Relaxed structures from a DFT study of CO adsorbed on Si(100)-(2×1), with one OH and one H on each dimer, and every OH on the same side of the row

They can include metastable forms and reference structures, such as a clean host or a free molecule. Learned potentials proposed many of the starting structures, and made any amorphous part.

A slab (CH24O5Si56), relaxed in r2SCAN+rVV10 with the first 32 atoms held:
86
Lattice="10.8715 0 0 0 10.8715 0 0 0 28" pbc="T T F"
H 0.806 0.806 5.006
H 6.239 0.804 5
H 1.912 1.912 5.006
H 7.35 1.914 5
H 3.524 3.524 5.006
H 8.957 3.522 5
H 4.63 4.63 5.006
H 10.068 4.632 5
H 0.804 6.239 5
H 6.242 6.242 5.006
H 7.348 7.348 5.006
H 1.914 7.35 5
H 3.522 8.957 5
H 8.959 8.959 5.006
H 4.632 10.068 5
H 10.066 10.066 5.006
Si 0 0 5.928
Si 5.436 0 5.928
Si 2.718 2.718 5.928
Si 8.154 2.718 5.928
Si 0 5.436 5.928
Si 5.436 5.436 5.928
Si 2.718 8.154 5.928
Si 8.154 8.154 5.928
Si 4.077 1.359 7.287
Si 9.513 1.359 7.287
Si 1.359 4.077 7.287
Si 6.795 4.077 7.287
Si 4.077 6.795 7.287
Si 9.513 6.795 7.287
Si 1.359 9.513 7.287
Si 6.795 9.513 7.287
Si 8.132 0.024 8.645
Si 5.462 2.699 8.643
Si 10.848 2.74 8.644
Si 8.173 5.41 8.643
Si 2.696 5.46 8.643
Si 0.024 8.137 8.644
Si 5.413 8.176 8.643
Si 2.735 10.848 8.644
Si 1.35 1.353 9.925
Si 4.082 4.082 9.919
Si 6.789 6.789 9.92
Si 9.517 9.52 9.925
Si 6.8 1.364 10.081
Si 9.509 4.072 10.08
Si 1.362 6.8 10.078
Si 4.074 9.511 10.078
Si 2.739 2.697 11.222
Si 8.171 8.133 11.223
Si 10.866 0.004 11.267
Si 5.437 5.433 11.255
Si 8.161 2.712 11.493
Si 0.003 5.434 11.464
Si 2.722 8.152 11.485
Si 5.439 10.87 11.465
Si 4.016 1.421 12.726
Si 1.438 3.992 12.677
Si 6.729 4.145 12.734
Si 4.143 6.724 12.75
Si 9.451 6.854 12.725
Si 6.868 9.424 12.68
Si 1.294 9.581 12.735
Si 9.573 1.286 12.777
Si 2.219 0.506 13.941
Si 0.519 2.235 13.949
Si 4.934 3.219 13.94
Si 3.198 4.908 13.935
Si 7.654 5.941 13.942
Si 5.947 7.662 13.946
Si 10.371 8.65 13.937
Si 8.624 10.327 13.952
H 2.591 0.144 15.343
H 5.289 2.854 15.345
H 8.024 5.579 15.344
H 10.73 8.28 15.342
O 0.107 2.722 15.489
O 2.603 5.231 15.461
O 5.488 8.116 15.479
O 8.026 10.599 15.479
H 0.649 3.438 15.84
H 6.037 8.8 15.877
H 3.147 5.789 16.024
H 8.681 0.026 16.127
C 10.521 0.367 17.272
O 0.563 0.516 17.909

A slab (CH24O5Si56), relaxed in r2SCAN+rVV10 with the first 32 atoms held:
86
Lattice="10.8715 0 0 0 10.8715 0 0 0 28" pbc="T T F"
H 0.806 0.806 5.006
H 6.239 0.804 5
H 1.912 1.912 5.006
H 7.35 1.914 5
H 3.524 3.524 5.006
H 8.957 3.522 5
H 4.63 4.63 5.006
H 10.068 4.632 5
H 0.804 6.239 5
H 6.242 6.242 5.006
H 7.348 7.348 5.006
H 1.914 7.35 5
H 3.522 8.957 5
H 8.959 8.959 5.006
H 4.632 10.068 5
H 10.066 10.066 5.006
Si 0 0 5.928
Si 5.436 0 5.928
Si 2.718 2.718 5.928
Si 8.154 2.718 5.928
Si 0 5.436 5.928
Si 5.436 5.436 5.928
Si 2.718 8.154 5.928
Si 8.154 8.154 5.928
Si 4.077 1.359 7.287
Si 9.513 1.359 7.287
Si 1.359 4.077 7.287
Si 6.795 4.077 7.287
Si 4.077 6.795 7.287
Si 9.513 6.795 7.287
Si 1.359 9.513 7.287
Si 6.795 9.513 7.287
Si 8.132 0.024 8.645
Si 5.462 2.698 8.643
Si 10.848 2.74 8.644
Si 8.174 5.41 8.643
Si 2.696 5.459 8.644
Si 0.024 8.137 8.644
Si 5.413 8.176 8.643
Si 2.735 10.848 8.644
Si 1.35 1.353 9.925
Si 4.083 4.082 9.919
Si 6.79 6.788 9.92
Si 9.517 9.52 9.925
Si 6.8 1.364 10.081
Si 9.509 4.072 10.081
Si 1.363 6.801 10.078
Si 4.074 9.511 10.078
Si 2.741 2.696 11.221
Si 8.173 8.131 11.223
Si 10.866 0.003 11.268
Si 5.437 5.434 11.256
Si 8.161 2.713 11.494
Si 0.004 5.435 11.463
Si 2.722 8.153 11.486
Si 5.44 10.87 11.465
Si 4.018 1.421 12.727
Si 1.44 3.992 12.673
Si 6.73 4.146 12.735
Si 9.452 6.854 12.726
Si 6.872 9.424 12.678
Si 1.295 9.582 12.736
Si 9.575 1.288 12.777
Si 4.143 6.724 12.751
Si 2.22 0.507 13.943
Si 0.522 2.237 13.947
Si 4.935 3.219 13.94
Si 3.199 4.907 13.935
Si 7.655 5.942 13.942
Si 5.949 7.663 13.945
Si 10.374 8.649 13.94
Si 8.628 10.327 13.951
H 2.589 0.144 15.345
H 5.291 2.853 15.345
H 8.024 5.581 15.345
H 10.734 8.28 15.345
O 0.107 2.732 15.482
O 2.596 5.225 15.46
O 5.493 8.121 15.478
O 8.006 10.599 15.473
H 0.664 3.431 15.842
H 6.046 8.803 15.875
H 3.145 5.764 16.037
H 8.615 0.061 16.138
O 10.33 0.317 17.454
C 0.426 0.821 17.74

A slab (CH24O5Si56), relaxed in r2SCAN+rVV10 with the first 32 atoms held:
86
Lattice="10.8715 0 0 0 10.8715 0 0 0 28" pbc="T T F"
H 0.806 0.806 5.006
H 6.239 0.804 5
H 1.912 1.912 5.006
H 7.35 1.914 5
H 3.524 3.524 5.006
H 8.957 3.522 5
H 4.63 4.63 5.006
H 10.068 4.632 5
H 0.804 6.239 5
H 6.242 6.242 5.006
H 7.348 7.348 5.006
H 1.914 7.35 5
H 3.522 8.957 5
H 8.959 8.959 5.006
H 4.632 10.068 5
H 10.066 10.066 5.006
Si 0 0 5.928
Si 5.436 0 5.928
Si 2.718 2.718 5.928
Si 8.154 2.718 5.928
Si 0 5.436 5.928
Si 5.436 5.436 5.928
Si 2.718 8.154 5.928
Si 8.154 8.154 5.928
Si 4.077 1.359 7.287
Si 9.513 1.359 7.287
Si 1.359 4.077 7.287
Si 6.795 4.077 7.287
Si 4.077 6.795 7.287
Si 9.513 6.795 7.287
Si 1.359 9.513 7.287
Si 6.795 9.513 7.287
Si 8.131 0.022 8.645
Si 5.455 2.692 8.643
Si 10.85 2.742 8.644
Si 8.177 5.42 8.644
Si 2.694 5.458 8.644
Si 0.017 8.13 8.644
Si 5.414 8.178 8.644
Si 2.744 10.852 8.643
Si 1.365 1.363 9.919
Si 4.071 4.07 9.919
Si 6.799 6.803 9.925
Si 9.503 9.506 9.926
Si 6.792 1.355 10.081
Si 9.515 4.083 10.078
Si 1.355 6.794 10.079
Si 4.081 9.517 10.081
Si 5.454 5.413 11.22
Si 0.022 10.85 11.222
Si 2.719 2.715 11.255
Si 8.149 8.156 11.269
Si 8.157 2.718 11.464
Si 0.001 5.436 11.487
Si 2.722 8.15 11.465
Si 5.443 10.866 11.492
Si 9.593 1.274 12.675
Si 4.013 1.428 12.735
Si 1.425 4.007 12.749
Si 6.735 4.141 12.725
Si 4.157 6.707 12.676
Si 9.444 6.863 12.741
Si 1.298 9.572 12.727
Si 6.857 9.442 12.777
Si 2.216 0.5 13.937
Si 0.481 2.192 13.935
Si 4.936 3.229 13.936
Si 3.229 4.948 13.941
Si 7.647 5.934 13.947
Si 10.374 8.659 13.946
Si 8.677 10.389 13.95
Si 5.906 7.619 13.959
H 2.572 0.135 15.344
H 5.305 2.875 15.34
H 8.009 5.556 15.347
H 10.746 8.301 15.348
O 8.258 0.018 15.484
O 10.758 2.512 15.462
O 2.764 5.394 15.475
O 5.327 7.899 15.487
H 8.825 0.708 15.847
H 3.321 6.062 15.89
H 5.516 8.757 15.894
H 0.417 3.091 16.018
C 5.657 10.666 16.762
O 5.726 0.757 17.337

A slab (CH24O5Si56), relaxed in r2SCAN+rVV10 with the first 32 atoms held:
86
Lattice="10.8715 0 0 0 10.8715 0 0 0 28" pbc="T T F"
H 0.806 0.806 5.006
H 6.239 0.804 5
H 1.912 1.912 5.006
H 7.35 1.914 5
H 3.524 3.524 5.006
H 8.957 3.522 5
H 4.63 4.63 5.006
H 10.068 4.632 5
H 0.804 6.239 5
H 6.242 6.242 5.006
H 7.348 7.348 5.006
H 1.914 7.35 5
H 3.522 8.957 5
H 8.959 8.959 5.006
H 4.632 10.068 5
H 10.066 10.066 5.006
Si 0 0 5.928
Si 5.436 0 5.928
Si 2.718 2.718 5.928
Si 8.154 2.718 5.928
Si 0 5.436 5.928
Si 5.436 5.436 5.928
Si 2.718 8.154 5.928
Si 8.154 8.154 5.928
Si 4.077 1.359 7.287
Si 9.513 1.359 7.287
Si 1.359 4.077 7.287
Si 6.795 4.077 7.287
Si 4.077 6.795 7.287
Si 9.513 6.795 7.287
Si 1.359 9.513 7.287
Si 6.795 9.513 7.287
Si 8.132 0.023 8.643
Si 5.457 2.698 8.644
Si 10.862 2.736 8.645
Si 8.164 5.417 8.643
Si 2.692 5.463 8.644
Si 0.023 8.133 8.642
Si 5.418 8.164 8.645
Si 2.736 10.859 8.644
Si 4.075 4.082 9.92
Si 6.779 6.777 9.95
Si 9.514 9.512 9.918
Si 1.373 1.371 9.951
Si 6.795 1.361 10.076
Si 9.513 4.078 10.052
Si 1.358 6.8 10.082
Si 4.075 9.51 10.056
Si 8.166 8.139 11.235
Si 0.009 10.861 11.244
Si 2.752 2.736 11.276
Si 5.411 5.408 11.285
Si 8.176 2.719 11.455
Si 10.85 5.436 11.457
Si 2.723 8.17 11.468
Si 5.437 10.851 11.451
Si 9.578 1.278 12.718
Si 4.027 1.395 12.724
Si 1.39 4.008 12.709
Si 6.761 4.133 12.724
Si 4.134 6.751 12.739
Si 9.446 6.862 12.733
Si 6.868 9.431 12.7
Si 1.294 9.581 12.735
Si 2.216 0.505 13.947
Si 0.483 2.207 13.947
Si 7.652 5.943 13.949
Si 10.372 8.655 13.945
Si 8.645 10.353 13.937
Si 2.869 5.247 14.044
Si 5.938 7.666 13.959
Si 5.323 2.837 14.059
C 4.103 4.052 14.961
H 6.081 2.079 15.096
H 8.021 5.572 15.348
O 2.016 5.962 15.267
H 2.579 0.146 15.351
H 10.72 8.303 15.352
O 10.806 2.574 15.473
O 5.459 8.11 15.482
O 8.1 10.707 15.469
H 6.021 8.749 15.933
H 8.629 0.455 15.981
H 0.447 3.21 15.981
H 2.494 5.956 16.107
O 4.061 4.118 16.18
